Relaxed point defects in Cu2Al2Si5Se10 (C2)

Each is one defect in a periodic cell, named by the atoms that it adds and removes. Nearby atoms may have rearranged, and its site needn't be the most stable one. Unless it was free, the lattice is the bulk crystal's, which may come from another functional.

Cu in place of one Se atom (Al6Cu7Se29Si15, charge -3), loosely relaxed in r2SCAN+rVV10:
57
Lattice="0 -10.6641 0 8.0532 0 8.0945 -8.0728 -5.332 8.1123" pbc="T T T"
Si 1.394 -9.282 1.432
Si -1.331 -1.341 1.368
Se -0.011 -7.86 2.577
Se 2.583 -5.19 2.635
Se 0.07 -2.584 2.647
Cu -0.944 -9.566 4.014
Cu 4.004 -9.274 4.042
Cu -1.338 -3.913 4.037
Al -3.811 -12.035 4.078
Al 1.418 -6.648 4.099
Cu 3.953 -3.798 4.085
Al 0.822 -11.44 4.168
Se -2.555 -8.067 5.334
Se -5.341 -10.697 5.382
Se 2.487 -2.336 5.447
Se 5.369 -0.06 5.432
Se -0.025 -5.362 5.489
Se 2.634 -8.07 5.577
Se -5.202 -5.324 5.627
Se 5.315 -5.186 5.553
Se -2.809 -2.868 5.593
Cu -0.135 -10.424 6.069
Si -3.962 -9.354 6.639
Si -6.652 -6.701 6.741
Si 1.317 -3.873 6.694
Si -1.313 -12.149 6.787
Si 3.999 -6.636 6.77
Se 0.094 -8.849 7.785
Se -5.356 -8.121 8.031
Se 5.272 -8.102 8.038
Si -8.04 -15.942 8.1
Si -2.764 -10.797 8.122
Si 2.651 -5.227 8.144
Se -5.371 -13.368 8.158
Se -0.217 -3.009 8.166
Se 5.428 -2.703 8.159
Si -1.296 -9.529 9.419
Si 1.06 -6.585 9.361
Si -4.185 -11.964 9.534
Si 4.065 -3.965 9.525
Se 2.672 -7.967 10.53
Se -2.705 -13.339 10.668
Se 5.418 -10.565 10.684
Se -2.554 -7.957 10.669
Se 5.421 -5.389 10.73
Se 2.707 -13.245 10.783
Se 0.027 -10.779 10.846
Se -5.389 -5.379 10.753
Se 0.035 -5.056 10.898
Cu 1.393 -9.216 12.085
Al 3.936 -6.745 12.082
Al -1.16 -6.63 12.131
Al -1.515 -11.954 12.212
Cu 1.467 -3.914 12.394
Se -0.003 -13.134 13.686
Se -0.006 -8.085 13.662
Si -1.379 -14.619 14.765

Cu in place of one Se atom (Al6Cu7Se29Si15, charge -2, atomic moments summing to 0.5 μB), relaxed in r2SCAN+rVV10:
57
Lattice="0 -10.6641 0 8.0532 0 8.0945 -8.0728 -5.332 8.1123" pbc="T T T"
Si 1.367 -9.26 1.425
Si -1.307 -1.359 1.387
Se -0.046 -7.867 2.596
Se -2.615 -5.38 2.666
Se 2.54 -5.202 2.65
Se 0.086 -2.561 2.709
Cu -0.958 -9.587 4.044
Cu 3.975 -9.27 4.029
Al -3.799 -12.026 4.1
Al 1.383 -6.658 4.121
Cu -1.35 -3.887 4.087
Cu 3.874 -3.85 4.143
Al 0.832 -11.382 4.205
Se -2.557 -8.082 5.344
Se -5.353 -10.702 5.398
Se -0.043 -5.354 5.53
Se -5.254 -5.32 5.538
Se 5.351 -5.211 5.519
Se 2.48 -2.33 5.487
Se 2.623 -8.084 5.597
Se -2.713 -13.405 5.668
Cu -0.064 -10.231 6.157
Si -3.979 -9.348 6.654
Si -6.644 -6.687 6.742
Si 4.052 -6.657 6.728
Si 1.301 -3.858 6.716
Si -1.23 -12.003 6.887
Se -0.038 -8.523 7.964
Se -5.338 -8.076 8.035
Se 5.342 -8.09 8.007
Si -8.044 -15.947 8.096
Se -5.429 -13.332 8.133
Si 2.725 -5.22 8.088
Si -2.785 -10.749 8.172
Se -0.171 -2.943 8.214
Se 5.484 -2.743 8.164
Si 1.328 -6.707 9.301
Si -4.228 -11.964 9.53
Si -1.401 -9.45 9.535
Si 4.098 -3.959 9.537
Se 2.754 -8.088 10.524
Se -2.742 -13.357 10.631
Se -0.003 -5.321 10.626
Se 5.427 -10.574 10.685
Se -5.415 -5.365 10.739
Se 2.726 -13.259 10.785
Se 0.002 -10.75 10.82
Se -2.697 -7.957 10.752
Cu 1.388 -9.232 12.096
Al 3.961 -6.752 12.084
Al -1.183 -6.708 12.133
Cu 1.388 -4.103 12.134
Al -1.527 -11.994 12.156
Se 0.005 -13.288 13.497
Se -2.702 -5.406 13.489
Se 0.009 -8.096 13.674
Si -1.371 -14.657 14.721

Al in place of one Cu atom (Al7Cu5Se30Si15, charge +2), loosely relaxed in r2SCAN+rVV10:
57
Lattice="0 -10.6641 0 8.0532 0 8.0945 -8.0728 -5.332 8.1123" pbc="T T T"
Si 1.372 -9.354 1.434
Se 0.013 -2.806 2.489
Se -0.034 -7.923 2.707
Al 1.252 -1.414 3.967
Al -1.372 -9.376 4.065
Cu 4.028 -9.251 4.072
Cu 3.999 -4.117 4.078
Cu -1.363 -3.933 4.064
Al -3.985 -12.077 4.167
Al 1.511 -6.62 4.175
Se -2.7 -7.915 5.432
Se 2.713 -2.583 5.438
Se -5.452 -10.714 5.479
Se 0.038 -10.63 5.534
Se -0.055 -5.371 5.49
Se 5.326 -0.063 5.461
Se 2.647 -8.103 5.628
Se -5.31 -5.272 5.597
Se 5.415 -5.276 5.594
Se -2.738 -2.803 5.638
Si -4.099 -9.348 6.705
Si -6.69 -6.707 6.738
Si 1.314 -3.938 6.659
Si -1.371 -12.057 6.801
Si 4.066 -6.694 6.777
Se -0.042 -8.097 8.145
Se 5.348 -8.097 8.074
Se -5.35 -8.026 8.08
Si 2.65 -5.29 8.109
Se 0.021 -2.655 8.085
Se 5.303 -2.677 8.145
Se -5.46 -13.374 8.159
Si -2.722 -10.633 8.158
Si 1.244 -6.696 9.444
Si 6.695 -1.401 9.418
Si -4.122 -12.046 9.498
Si -1.355 -9.294 9.601
Si 4.007 -3.957 9.564
Se -2.687 -13.43 10.616
Se 2.675 -8.097 10.59
Se -0.088 -5.272 10.642
Se -5.484 -10.606 10.658
Se 5.285 -10.639 10.686
Se 2.613 -13.272 10.799
Se -0.007 -10.732 10.777
Se -2.75 -7.955 10.827
Se -5.349 -5.389 10.771
Se 5.374 -5.375 10.752
Cu 1.298 -9.252 12.147
Al 3.806 -6.625 12.059
Al -1.511 -12.012 12.152
Al -1.24 -6.672 12.197
Cu 1.315 -4.12 12.175
Se 0.005 -13.273 13.535
Se -0.059 -8.102 13.715
Si -1.392 -14.624 14.743
Si -0.029 -15.963 16.183

Al in place of one Cu atom (Al7Cu5Se30Si15, charge -2), relaxed in r2SCAN+rVV10:
57
Lattice="0 -10.6641 0 8.0532 0 8.0945 -8.0728 -5.332 8.1123" pbc="T T T"
Se -0.04 -8.036 2.53
Se 2.587 -5.279 2.602
Se -2.712 -5.294 2.741
Se 0.095 -2.79 2.756
Cu -1.394 -9.466 3.936
Al 1.385 -6.804 4.011
Al -3.814 -12.109 4.05
Cu 3.932 -3.999 4.107
Al 1.373 -1.312 4.159
Al -0.456 -3.797 4.875
Se -0.366 -6.049 5.347
Se -2.801 -8.061 5.352
Se 0.021 -10.51 5.515
Se 2.666 -8.122 5.546
Se -5.355 -5.3 5.537
Se 5.358 -5.266 5.55
Se 3.001 -2.319 5.588
Se -2.53 -2.768 5.71
Si -4.151 -9.367 6.628
Si 1.262 -3.495 6.617
Si 3.975 -6.651 6.746
Si -1.221 -11.848 6.908
Se -5.491 -8.135 8.026
Se 5.299 -8.084 8.025
Si 2.524 -5.18 7.95
Se -5.36 -13.417 8.132
Si -2.771 -10.56 8.139
Se -0.095 -8.077 8.136
Se 5.376 -2.937 8.141
Se 0.248 -12.883 8.286
Si 1.222 -6.61 9.329
Si 6.678 -1.483 9.379
Si -6.714 -14.705 9.456
Si -4.119 -12 9.464
Si 3.937 -4.073 9.504
Si -1.42 -9.255 9.573
Se 2.657 -8.022 10.486
Se -2.657 -13.383 10.579
Se 5.293 -10.706 10.552
Se -0.113 -5.218 10.586
Se -5.341 -5.391 10.723
Se 2.658 -13.31 10.803
Se -0.08 -10.645 10.821
Se -2.788 -7.894 10.8
Cu -4.008 -14.59 12.113
Cu 1.398 -9.245 12.096
Al 3.849 -6.679 12.056
Al -1.227 -6.639 12.137
Al -1.538 -11.99 12.154
Cu 1.275 -4.09 12.155
Se 0.001 -13.228 13.528
Se 2.659 -10.842 13.466
Se -2.664 -5.342 13.536
Se -0.042 -8.094 13.612
Si -1.335 -14.61 14.781
Si 1.321 -6.692 14.814
Si -0.025 -15.964 16.156

Al in place of one Cu atom (Al7Cu5Se30Si15, charge -4), loosely relaxed in r2SCAN+rVV10:
57
Lattice="0 -10.6641 0 8.0532 0 8.0945 -8.0728 -5.332 8.1123" pbc="T T T"
Se 0.158 -2.548 2.456
Se 0.282 -8.092 2.593
Se -1.997 -6.174 2.669
Al -1.828 -3.889 2.925
Al 1.513 -6.623 4.026
Cu -1.212 -9.375 4.146
Cu 4.08 -9.264 4.145
Al 1.31 -1.23 4.121
Cu 4.013 -4.071 4.166
Se -3.025 -3.249 4.818
Se -0.013 -5.207 5.18
Se -2.764 -7.88 5.32
Se -5.281 -10.777 5.414
Se 5.431 -10.672 5.594
Se 2.662 -8.002 5.599
Se -5.401 -5.265 5.566
Se 2.733 -2.58 5.551
Se 0.3 -10.422 5.653
Se 5.404 -5.177 5.756
Si -1.394 -11.947 6.437
Si -3.961 -9.283 6.609
Si 1.224 -3.966 6.653
Si -6.678 -6.696 6.784
Si 3.996 -6.62 6.872
Se -0.215 -2.758 7.932
Se -5.382 -8.141 8.04
Se -4.959 -13.453 8.128
Si -2.576 -10.589 8.06
Se 5.233 -8.136 8.106
Si -7.881 -15.842 8.179
Se -0.174 -8.037 8.182
Si 2.473 -5.294 8.166
Se 5.117 -3.215 8.984
Si 6.703 -1.233 9.222
Si -6.347 -14.683 9.489
Si -3.878 -11.953 9.46
Si 1.168 -6.723 9.465
Si -1.465 -9.251 9.621
Si 3.339 -4.332 10.143
Se 2.151 -13.048 10.638
Se -5.316 -10.588 10.632
Se 2.649 -8.005 10.643
Se 5.444 -10.547 10.663
Se -0.155 -5.277 10.716
Se -2.582 -13.319 10.793
Se -5.133 -5.484 10.798
Se -0.075 -10.599 10.866
Se -2.764 -7.883 10.945
Al 4.006 -12.079 11.832
Al 3.909 -6.216 11.779
Cu 1.386 -9.254 12.239
Cu 1.197 -3.987 12.233
Al -1.487 -11.873 12.315
Al -1.219 -6.672 12.305
Se 0.024 -13.126 13.695
Se -0.063 -8.128 13.784
Si -1.287 -14.552 14.899

Al in place of one Cu atom (Al7Cu5Se30Si15, charge -1, atomic moments summing to 0.4 μB), relaxed in r2SCAN+rVV10:
57
Lattice="0 -10.6641 0 8.0532 0 8.0945 -8.0728 -5.332 8.1123" pbc="T T T"
Se -0.048 -8.044 2.534
Se 2.582 -5.287 2.606
Se -2.71 -5.286 2.739
Se 0.123 -2.779 2.746
Cu -1.384 -9.466 3.965
Al 1.376 -6.811 4.011
Al -3.839 -12.108 4.063
Cu 3.937 -4.003 4.1
Al 1.398 -1.277 4.149
Al -0.472 -3.815 4.855
Se -0.38 -6.06 5.344
Se -2.804 -8.058 5.359
Se 5.394 -0.008 5.433
Se 0.034 -10.517 5.531
Se 2.659 -8.133 5.543
Se -5.365 -5.299 5.549
Se 5.366 -5.264 5.543
Se 3.007 -2.318 5.568
Se -2.528 -2.775 5.697
Si -4.165 -9.365 6.623
Si 1.274 -3.503 6.588
Si 3.977 -6.658 6.713
Si -1.226 -11.864 6.898
Si 2.526 -5.183 7.948
Se -5.518 -8.149 8.029
Se 5.292 -8.053 8.035
Se -5.361 -13.399 8.122
Si -2.777 -10.565 8.136
Se -0.09 -8.076 8.132
Se 5.433 -2.899 8.149
Se 0.223 -12.942 8.273
Si 1.215 -6.616 9.343
Si 6.683 -1.458 9.427
Si -6.701 -14.695 9.468
Si -4.123 -12.007 9.479
Si 3.963 -4.043 9.504
Si -1.416 -9.253 9.579
Se 2.662 -8.016 10.493
Se -2.651 -13.388 10.576
Se 5.299 -10.702 10.584
Se -0.119 -5.221 10.588
Se -5.316 -5.382 10.709
Se 2.651 -13.305 10.796
Se -0.066 -10.651 10.804
Se -2.793 -7.895 10.795
Cu -4.003 -14.582 12.113
Al -1.526 -11.992 12.148
Cu 1.401 -9.25 12.092
Al 3.85 -6.669 12.066
Al -1.238 -6.64 12.139
Cu 1.276 -4.092 12.151
Se 0.004 -13.232 13.529
Se 2.639 -10.846 13.476
Se -0.048 -8.105 13.601
Si -1.362 -14.593 14.777
Si 1.312 -6.711 14.804
Si -0.033 -15.978 16.169

Al in place of one Cu atom (Al7Cu5Se30Si15, charge -3, atomic moments summing to 0.4 μB), loosely relaxed in r2SCAN+rVV10:
57
Lattice="0 -10.6641 0 8.0532 0 8.0945 -8.0728 -5.332 8.1123" pbc="T T T"
Si -1.343 -1.238 1.348
Se 0.232 -8.105 2.599
Se -2.032 -6.167 2.585
Se 0.207 -2.521 2.578
Se -2.645 -10.548 2.659
Al -1.732 -3.93 3.021
Al 1.495 -6.635 4.017
Cu 4.067 -9.25 4.127
Cu 4.012 -4.074 4.132
Cu -1.21 -9.343 4.187
Al 1.368 -1.175 4.224
Se -3.038 -3.299 4.843
Se -0.024 -5.213 5.185
Se -2.766 -7.847 5.336
Se -5.321 -10.758 5.468
Se 5.406 -0.039 5.547
Se 2.651 -8.004 5.592
Se -5.459 -5.245 5.557
Se 2.775 -2.587 5.575
Se 0.299 -10.379 5.71
Se 5.404 -5.195 5.717
Si -1.376 -11.952 6.438
Si -3.972 -9.252 6.622
Si 1.23 -3.954 6.651
Si 4.001 -6.626 6.846
Se -0.196 -2.744 7.945
Si -2.602 -10.602 8.049
Se -5.411 -8.107 8.038
Si -7.963 -15.911 8.149
Se -5.051 -13.492 8.12
Se 5.223 -8.163 8.081
Se -0.13 -8.044 8.174
Si 2.518 -5.272 8.157
Se 5.37 -3.145 8.958
Si -3.935 -11.979 9.436
Si -6.417 -14.73 9.513
Si 1.195 -6.708 9.463
Si -1.439 -9.27 9.596
Si 3.405 -4.284 10.145
Se 2.231 -12.99 10.582
Se -5.347 -10.595 10.618
Se -2.606 -13.333 10.748
Se 2.67 -7.967 10.668
Se -0.156 -5.263 10.672
Se -0.06 -10.626 10.841
Se -5.142 -5.488 10.803
Se -2.763 -7.902 10.889
Al 3.925 -6.181 11.811
Al 3.98 -12.083 11.961
Cu 1.228 -3.953 12.129
Cu 1.386 -9.264 12.205
Al -1.225 -6.677 12.246
Al -1.497 -11.898 12.273
Se 0.005 -13.169 13.651
Se -0.089 -8.147 13.735
Si 1.334 -6.723 14.836
Si -1.333 -14.578 14.851

Al in place of one Si atom (Al7Cu6Se30Si14, charge -3), loosely relaxed in r2SCAN+rVV10:
57
Lattice="0 -10.6641 0 8.0532 0 8.0945 -8.0728 -5.332 8.1123" pbc="T T T"
Si 1.35 -9.257 1.418
Se 0 -2.716 2.494
Se -0.012 -7.85 2.601
Cu -1.3 -9.315 3.961
Cu 3.963 -9.217 4.034
Cu -1.375 -3.916 4.012
Al 1.169 -1.285 4.015
Al 1.449 -6.627 4.063
Al -3.818 -11.865 4.339
Se 5.308 -10.664 5.425
Se -2.67 -7.881 5.394
Se -0.032 -5.349 5.437
Se 2.697 -2.582 5.38
Se 0.079 -10.541 5.507
Se -5.433 -5.233 5.529
Se 2.619 -8.038 5.599
Se 5.396 -5.236 5.569
Se -2.797 -2.923 5.619
Si -3.507 -9.991 5.964
Al -1.338 -12.062 6.715
Si 1.331 -3.934 6.656
Si 4.041 -6.655 6.759
Si -6.65 -6.696 6.861
Se -5.384 -7.955 8.042
Se -5.351 -13.401 8.116
Si -2.736 -10.601 8.097
Si 8.027 -10.592 8.077
Se 5.319 -8.051 8.053
Se -0.049 -8.046 8.143
Si 2.661 -5.261 8.102
Se 5.364 -2.762 8.137
Se 0.115 -2.738 8.091
Si -4.124 -11.942 9.424
Si 6.631 -1.319 9.433
Si -1.453 -9.254 9.536
Si 1.24 -6.656 9.451
Si 3.981 -3.904 9.589
Se -2.731 -13.35 10.625
Se -5.485 -10.551 10.645
Se 5.303 -10.59 10.617
Se 2.633 -8.046 10.637
Se -0.116 -5.227 10.629
Se -5.387 -5.352 10.741
Se 5.319 -5.391 10.733
Se 2.718 -13.161 10.844
Se -0.074 -10.653 10.755
Se -2.761 -7.856 10.803
Al -1.527 -11.963 12.13
Cu -4.052 -9.387 12.135
Cu 1.312 -3.996 12.084
Cu 1.211 -9.197 12.165
Al -1.232 -6.637 12.202
Al 3.844 -6.649 12.174
Se -0.033 -13.236 13.516
Se 2.386 -10.712 13.593
Se -0.112 -8.012 13.74
Si -1.402 -14.604 14.753

Al in place of one Se atom (Al7Cu6Se29Si15, charge +3), relaxed in r2SCAN+rVV10:
57
Lattice="0 -10.6641 0 8.0532 0 8.0945 -8.0728 -5.332 8.1123" pbc="T T T"
Si 1.369 -9.425 1.51
Se 0.017 -2.843 2.532
Se -2.472 -10.653 2.757
Se 2.615 -0.176 2.78
Se -0.008 -8.166 3.006
Al 1.638 -6.56 3.878
Cu 3.871 -4.153 3.96
Cu -1.506 -3.928 4.009
Al -3.913 -12.05 4.099
Al 0.898 -1.273 4.117
Cu -0.934 -10.111 4.611
Se -2.567 -8.193 5.306
Se 0.014 -5.458 5.327
Se 2.571 -2.595 5.327
Se 2.613 -8.082 5.499
Se -5.191 -5.361 5.52
Se 5.3 -5.311 5.485
Se 5.339 -0.108 5.472
Se -2.71 -13.408 5.652
Al 0.031 -8.024 5.846
Si -1.197 -11.808 6.395
Si -4.073 -9.366 6.691
Si -6.629 -6.705 6.717
Si 1.313 -3.912 6.672
Si 4.065 -6.708 6.802
Se 0.029 -13.126 7.892
Si -2.647 -10.709 8.006
Se 5.313 -8.145 8.066
Se -5.264 -7.988 8.058
Si 2.665 -5.263 8.103
Se 5.299 -2.684 8.115
Se -5.457 -13.525 8.157
Se -0.343 -7.774 8.247
Si -4.022 -12.17 9.346
Si 6.694 -1.448 9.435
Si 1.325 -6.62 9.509
Si 4.036 -3.944 9.548
Si -1.465 -9.4 9.609
Se -5.422 -10.609 10.341
Se 2.683 -8.167 10.509
Se -2.681 -13.515 10.613
Se 5.415 -5.443 10.645
Se -0.003 -10.74 10.731
Se -0.048 -5.249 10.692
Se 2.643 -13.259 10.769
Se -2.761 -7.977 10.831
Al 3.926 -6.735 11.985
Cu -4.037 -14.726 12.133
Al -1.503 -12.062 12.119
Cu 1.314 -9.261 12.12
Al -1.214 -6.712 12.214
Cu 1.406 -4.109 12.201
Se 0.019 -13.288 13.53
Se 2.629 -10.717 13.535
Se -0.013 -8.124 13.717
Si -1.372 -14.656 14.746
Si -0.014 -5.342 16.196

Al in place of one Se atom (Al7Cu6Se29Si15, charge -1), loosely relaxed in r2SCAN+rVV10:
57
Lattice="0 -10.6641 0 8.0532 0 8.0945 -8.0728 -5.332 8.1123" pbc="T T T"
Si 1.371 -9.33 1.423
Se 0.046 -2.753 2.477
Se 0.026 -7.931 2.668
Al -3.91 -12.027 4.027
Cu -1.355 -9.413 3.977
Cu -1.34 -3.915 4.016
Al 1.209 -1.342 4.009
Cu 4.005 -9.261 4.091
Al 1.54 -6.717 4.129
Cu 4.034 -4.114 4.105
Se -2.656 -7.935 5.368
Se -0.026 -5.386 5.411
Se 2.695 -2.59 5.422
Se 0.013 -10.602 5.526
Se -5.318 -5.284 5.529
Se 5.326 -0.085 5.453
Se -2.735 -2.765 5.56
Se 2.638 -8.126 5.673
Se 5.405 -5.284 5.651
Si -4.029 -9.302 6.614
Si 1.286 -3.943 6.631
Si -1.336 -12.022 6.718
Si 6.608 -9.226 6.726
Si -6.663 -6.703 6.737
Si 4.104 -6.775 6.918
Se -5.36 -8.09 8.032
Si 2.621 -5.267 8.05
Se -0.074 -2.733 8.04
Se -5.329 -13.436 8.145
Si -2.704 -10.635 8.09
Se -0.046 -8.089 8.132
Se 5.381 -2.762 8.098
Al 5.466 -8 8.691
Si 1.223 -6.647 9.412
Si 6.695 -1.374 9.38
Si -4.075 -12.037 9.477
Si 3.979 -3.934 9.505
Si -1.363 -9.309 9.57
Se 2.687 -8.06 10.524
Se 5.309 -10.623 10.559
Se -0.119 -5.267 10.647
Se -2.672 -13.394 10.678
Se -5.424 -10.621 10.674
Se 5.357 -5.349 10.713
Se 2.602 -13.262 10.762
Se -0.025 -10.731 10.782
Se -2.74 -7.967 10.814
Se -5.358 -5.391 10.773
Cu 1.345 -9.259 12.096
Al 3.881 -6.684 12.078
Cu 1.296 -4.087 12.149
Al -1.491 -11.997 12.238
Al -1.26 -6.673 12.21
Se 2.671 -10.711 13.499
Se 0.044 -13.265 13.555
Se -0.014 -8.1 13.668
Si -0.004 -15.96 16.132

Al in place of one Se atom (Al7Cu6Se29Si15, charge -3), loosely relaxed in r2SCAN+rVV10:
57
Lattice="0 -10.6641 0 8.0532 0 8.0945 -8.0728 -5.332 8.1123" pbc="T T T"
Si 1.328 -9.336 1.526
Se 2.495 -5.234 2.635
Se -2.61 -5.415 2.683
Se -0.063 -2.483 2.745
Se -0.086 -8.119 2.874
Cu -1.878 -9.662 4.027
Cu -1.383 -3.924 4.137
Al 1.394 -6.697 4.159
Al -3.32 -11.717 4.256
Al 1.214 -11.662 4.262
Se -5.296 -10.709 5.332
Se -2.751 -7.848 5.425
Se 2.759 -2.52 5.419
Se 0.003 -5.342 5.544
Se 5.41 -5.187 5.457
Se 2.74 -8.049 5.587
Al -0.471 -10.504 5.689
Se -5.325 -5.262 5.654
Se -2.893 -2.953 5.711
Si -4.054 -9.325 6.642
Si -6.698 -6.713 6.742
Si 4.099 -6.576 6.743
Si 1.429 -3.904 6.703
Si -1.429 -12.29 6.884
Se 0.041 -8.957 7.584
Se 5.444 -7.953 8.002
Si -8.052 -15.95 8.097
Si -2.836 -10.806 8.107
Se -5.482 -8.158 8.065
Se 5.571 -2.853 8.145
Se -5.543 -13.342 8.225
Si 2.735 -5.227 8.174
Se 0.018 -2.892 8.195
Si -1.301 -9.552 9.325
Si 1.1 -6.638 9.28
Si 6.648 -1.281 9.417
Si -4.249 -11.972 9.531
Si 4.125 -3.925 9.587
Se 5.063 -10.495 10.174
Se 2.684 -7.954 10.536
Se -2.701 -13.339 10.584
Se -2.525 -7.955 10.56
Se 0.068 -10.758 10.745
Se -5.293 -5.408 10.725
Se 0.057 -5.085 10.779
Se 2.964 -13.183 10.931
Cu -4.01 -9.262 12.025
Cu -4.006 -14.596 12.13
Al -1.466 -11.966 12.108
Cu 1.403 -9.228 12.072
Al -1.127 -6.629 12.063
Al 3.823 -6.621 12.091
Cu 1.506 -3.909 12.223
Se -2.646 -5.373 13.515
Se 0.047 -13.156 13.552
Se -0.024 -8.09 13.615
Si -1.314 -14.582 14.721

Al in place of one Se atom (Al7Cu6Se29Si15, charge +2, atomic moments summing to 0.6 μB), loosely relaxed in r2SCAN+rVV10:
57
Lattice="0 -10.6641 0 8.0532 0 8.0945 -8.0728 -5.332 8.1123" pbc="T T T"
Si 1.396 -9.421 1.474
Se 0.031 -2.858 2.491
Se -2.455 -10.643 2.781
Se 2.619 -0.185 2.772
Se 0.017 -8.189 2.901
Al 1.615 -6.638 3.881
Cu 3.89 -4.172 3.979
Cu -1.461 -3.95 3.997
Al -3.907 -12.047 4.094
Al 0.9 -1.307 4.11
Cu -0.823 -10.095 4.617
Se -2.658 -8.142 5.262
Se 0.014 -5.515 5.337
Se 2.571 -2.627 5.316
Se 2.673 -8.083 5.523
Se -5.248 -5.325 5.534
Se 5.323 -5.285 5.521
Se 5.337 -0.093 5.476
Se -2.691 -2.752 5.621
Al 0.069 -8.207 5.953
Si -1.147 -11.814 6.33
Si -4.077 -9.35 6.644
Si 1.293 -3.944 6.647
Si -6.656 -6.709 6.711
Si 4.078 -6.7 6.815
Se 0.027 -13.148 7.876
Si -2.624 -10.696 7.957
Se -5.317 -8.029 8.037
Se -5.373 -13.562 8.121
Se 5.321 -8.138 8.093
Si 2.656 -5.256 8.102
Se 5.28 -2.659 8.122
Se -0.359 -7.719 8.304
Si -4 -12.163 9.324
Si 6.689 -1.435 9.448
Si 1.31 -6.584 9.536
Si 4.015 -3.929 9.549
Si -1.469 -9.377 9.594
Se -5.403 -10.646 10.378
Se 2.658 -8.134 10.524
Se -2.663 -13.494 10.618
Se -0.026 -10.733 10.729
Se 5.372 -5.428 10.66
Se -0.058 -5.209 10.721
Se 2.628 -13.238 10.772
Se -2.773 -7.979 10.843
Al 3.883 -6.713 12.025
Cu -4.038 -14.719 12.114
Al -1.513 -12.043 12.139
Cu 1.311 -9.277 12.12
Al -1.227 -6.697 12.21
Cu 1.372 -4.044 12.226
Se 2.615 -10.743 13.531
Se 0.005 -13.241 13.576
Se -0.031 -8.125 13.697
Si -1.375 -14.645 14.76
Si -0.013 -5.343 16.194

Al in place of one Se atom (Al7Cu6Se29Si15, charge -2, atomic moments summing to 0.4 μB), loosely relaxed in r2SCAN+rVV10:
57
Lattice="0 -10.6641 0 8.0532 0 8.0945 -8.0728 -5.332 8.1123" pbc="T T T"
Si 1.371 -9.302 1.435
Si -1.343 -1.337 1.405
Se -0.023 -7.887 2.609
Se -2.642 -5.392 2.66
Se 0.074 -2.588 2.676
Cu -1.372 -9.292 3.998
Cu -1.33 -3.932 4.05
Al -3.852 -12.043 4.077
Al 1.425 -6.633 4.083
Al 1.211 -1.011 4.178
Se 2.731 -2.528 5.411
Se 5.376 -0.075 5.407
Se 2.674 -8.069 5.511
Se -2.684 -7.885 5.456
Se -0.012 -5.365 5.497
Se -5.296 -5.275 5.648
Se 5.376 -5.231 5.564
Se -2.827 -2.889 5.582
Al -0.195 -10.335 5.781
Si -4.04 -9.325 6.655
Si -6.703 -6.709 6.74
Si 1.372 -3.902 6.667
Si -1.423 -12.13 6.761
Si 4.017 -6.658 6.76
Se 0.193 -8.9 7.741
Se 5.254 -8.131 8.042
Si -2.808 -10.776 8.114
Si 8.05 -10.625 8.093
Se -5.449 -8.136 8.053
Si 2.659 -5.257 8.147
Se -0.098 -2.855 8.088
Se -5.399 -13.376 8.162
Se 5.472 -2.738 8.175
Si -1.269 -9.55 9.377
Si 1.075 -6.626 9.361
Si -4.185 -11.99 9.527
Si 4.074 -3.968 9.533
Se -2.668 -13.353 10.612
Se 5.311 -10.578 10.638
Se -2.524 -7.976 10.592
Se 2.688 -7.967 10.556
Se -5.486 -10.53 10.708
Se -5.302 -5.379 10.684
Se 2.682 -13.273 10.775
Se 0.047 -10.789 10.808
Se -0.003 -5.06 10.8
Cu -4.006 -14.613 12.119
Cu -3.972 -9.282 12.09
Cu 1.383 -9.227 12.074
Al 3.855 -6.658 12.104
Al -1.158 -6.63 12.082
Al -1.497 -11.979 12.181
Cu 1.397 -3.943 12.335
Se 2.689 -10.7 13.479
Se -0.031 -8.085 13.626
Se -0.007 -13.163 13.664
Si -1.393 -14.627 14.756

Si in place of one Cu atom (Al6Cu5Se30Si16, charge +1), loosely relaxed in r2SCAN+rVV10:
57
Lattice="0 -10.6641 0 8.0532 0 8.0945 -8.0728 -5.332 8.1123" pbc="T T T"
Si 1.361 -9.257 1.482
Se 0.02 -2.786 2.482
Se -0.018 -8.052 2.813
Al 1.296 -1.379 3.911
Cu -1.343 -3.969 4.04
Al 1.489 -6.7 4.072
Cu 4.035 -4.083 4.067
Al -3.973 -12.015 4.258
Si -2.164 -10.179 4.828
Se -2.688 -7.932 5.4
Se -0.009 -5.391 5.44
Se 2.715 -2.562 5.426
Se 5.35 -0.041 5.447
Se 0.04 -10.626 5.494
Se 2.69 -8.08 5.608
Se -5.279 -5.277 5.563
Se 5.449 -5.246 5.584
Se -2.715 -2.867 5.626
Si 1.331 -3.958 6.627
Si -4.127 -9.337 6.705
Si -6.678 -6.667 6.748
Si -1.355 -12.086 6.787
Si 4.1 -6.682 6.756
Si -8.041 -15.905 8.104
Si -2.711 -10.629 8.119
Se -0.022 -8.086 8.116
Se 5.4 -8.053 8.068
Se -5.367 -7.993 8.084
Si 2.69 -5.272 8.085
Se 0.031 -2.721 8.069
Se 5.299 -2.614 8.149
Se -5.393 -13.382 8.156
Si 1.269 -6.682 9.411
Si 6.731 -1.359 9.411
Si -4.102 -12.022 9.483
Si -1.346 -9.286 9.567
Si 4.017 -3.919 9.568
Se -2.659 -13.403 10.61
Se 2.674 -8.101 10.567
Se -0.063 -5.267 10.621
Se 0.009 -10.716 10.749
Se -5.448 -10.592 10.662
Se 5.312 -10.599 10.66
Se -5.305 -5.387 10.708
Se 5.395 -5.382 10.699
Se 2.653 -13.238 10.829
Se -2.722 -7.933 10.801
Al 3.83 -6.629 12.013
Al -1.487 -11.991 12.14
Cu 1.275 -9.218 12.139
Cu 1.348 -4.114 12.143
Cu -4.034 -14.586 12.152
Al -1.22 -6.65 12.182
Se 0.03 -13.276 13.507
Se 2.497 -10.69 13.608
Se -0.057 -8.057 13.721
Si -1.367 -14.61 14.741
